Computed properties of Cr4HfSe8 (P-3m1)

Cr4HfSe8 was built from Cr4TiSe8 (P-3m1; itself a constructed crystal) by replacing Ti by Hf.

How was it computed?
Quantum ESPRESSO relaxed the cell in PBEsol, with GBRV 1.5 ultrasoft PBEsol pseudopotentials, cutoffs of 45 Ry for the orbitals and 360 Ry for the density, and Gaussian smearing of 0.1 eV. That geometry also served for the hybrid HSE06 (VASP). A copy was also relaxed with the machine-learned potential SevenNet-l3i5.

Computing times, on virtual CPUs of a shared Intel Xeon server
Method | k-points | One run
PBEsol (Quantum ESPRESSO) | 5×5×5 | 4.7 min on 8 CPUs
r2SCAN (VASP) | 5×5×5 | not given
mBEEF (VASP) | 5×5×5 | not given
HSE06 (VASP) | 3×3×3 | not given
SevenNet-l3i5 | n/a | under 1 s on 1 CPU
PBEsol+DMFT (w2dynamics) | 6×6×6 | not given
One run is the wall time to compute the 13-atom cell from scratch, at fixed geometry with those k-points, plus any analysis of its bands, orbitals and charges, which differs between methods. DMFT's k-points and times are for primitive cells, which can have fewer atoms, and one run covers its bands and all the iterations of its loop.

Bulk Cr4HfSe8 was computed with parallel spins. At its relaxed geometry under PBEsol, one antiparallel start ends about 30 meV per magnetic atom higher, and no other order was tried.

Where are the atoms?
{"space_group": "P-3m1 (No. 164)", "abc_angstrom": [7.1, 7.1, 5.806], "angles": [90, 90, 120], "sites": [["Hf", "1b", 0, 0, 0.5], ["Cr", "1a", 0, 0, 0], ["Cr", "3f", 0, 0.5, 0.5], ["Se", "2d", 0.3333, 0.6667, 0.2687], ["Se", "6i", 0.3503, 0.1752, 0.2326]]}

What does the calculation predict?
Property | PBEsol | HSE06 | SevenNet-l3i5
Formation energy (eV/atom) | −0.642 | n/a | −0.704
Spin moment per atom (μB) | 0.85 | 0.92 | n/a
Volume per atom (Å³) | 19.49 | n/a | 21.30
Bulk modulus (GPa) | n/a | n/a | 51

It has no band gap in PBEsol, and the states at the Fermi level are mainly Cr d and Se p. Dynamical mean-field theory (PBEsol+DMFT in w2dynamics; U = 4.5 eV and J = 0.7 eV on Cr d; a static U of 3 eV on Se p) describes the paramagnet at 600 K. Such results depend on U and J, and some true Mott insulators stay metals. The paramagnet is a bad metal, in which d electrons of Cr scatter too strongly to form quasiparticles, so it has no mass enhancement. It has unscreened d moments of up to 3.0 μB.

What is known of its stability?
At 0 K, SevenNet-l3i5 finds no imaginary vibration in a supercell of 26 atoms.